Relaxed point defects in CuHgInTe3 (Cm)

Each is one defect in a periodic cell, named by the atoms that it adds and removes. Nearby atoms may have rearranged, and its site needn't be the most stable one. Unless it was free, the lattice is the bulk crystal's, which may come from another functional.

One Te vacancy (Cu8Hg8In8Te23), relaxed in r2SCAN+rVV10:
47
Lattice="2.7008 8.9021 -5.7108 5.4015 0 -11.4216 -1.2978 0 -28.5628" pbc="T T T"
Te 3.571 6.677 -38.823
In 4.87 2.234 -36.367
In 4.68 6.755 -36.251
Te 3.879 0 -34.874
Te 3.943 4.419 -34.8
Te 0.87 2.225 -33.112
Hg 5.41 4.589 -32.265
Te 4.905 6.979 -30.994
Te 4.798 2.168 -30.853
In 2.169 6.668 -30.656
In 1.979 2.147 -30.54
Te 1.242 4.483 -29.089
Te 1.37 0 -28.855
Cu 5.991 6.677 -28.706
Cu -1.183 0 -28.56
Te 5.437 4.516 -27.417
Hg 2.709 4.313 -26.554
Te 2.204 1.923 -25.283
Te 2.097 6.734 -25.142
Te 5.96 6.678 -23.334
Cu 3.455 6.389 -23.061
Cu 3.29 2.225 -22.995
Te 2.849 0 -21.752
Te 2.736 4.386 -21.706
Hg 0.132 0 -21.144
In 4.024 0 -19.234
In 4.039 4.461 -19.245
Te 3.162 6.698 -17.722
Te 3.259 2.224 -17.623
Cu 0.754 2.513 -17.35
Hg 0.327 0 -16.343
Hg 4.869 6.706 -15.352
Hg 4.899 2.23 -15.202
Te 4.133 4.499 -13.701
In 1.325 0 -13.611
Te 4.146 0 -13.643
In 1.338 4.441 -13.534
Te 0.461 2.204 -12.011
Cu 5.404 4.464 -11.455
Te 4.869 2.233 -10.304
Hg 2.168 2.196 -9.641
Hg 2.199 6.672 -9.491
Te 1.422 0 -7.997
Te 1.432 4.403 -7.99
Cu 2.65 0 -5.725
Cu 2.703 4.438 -5.744
Te 2.168 6.669 -4.594
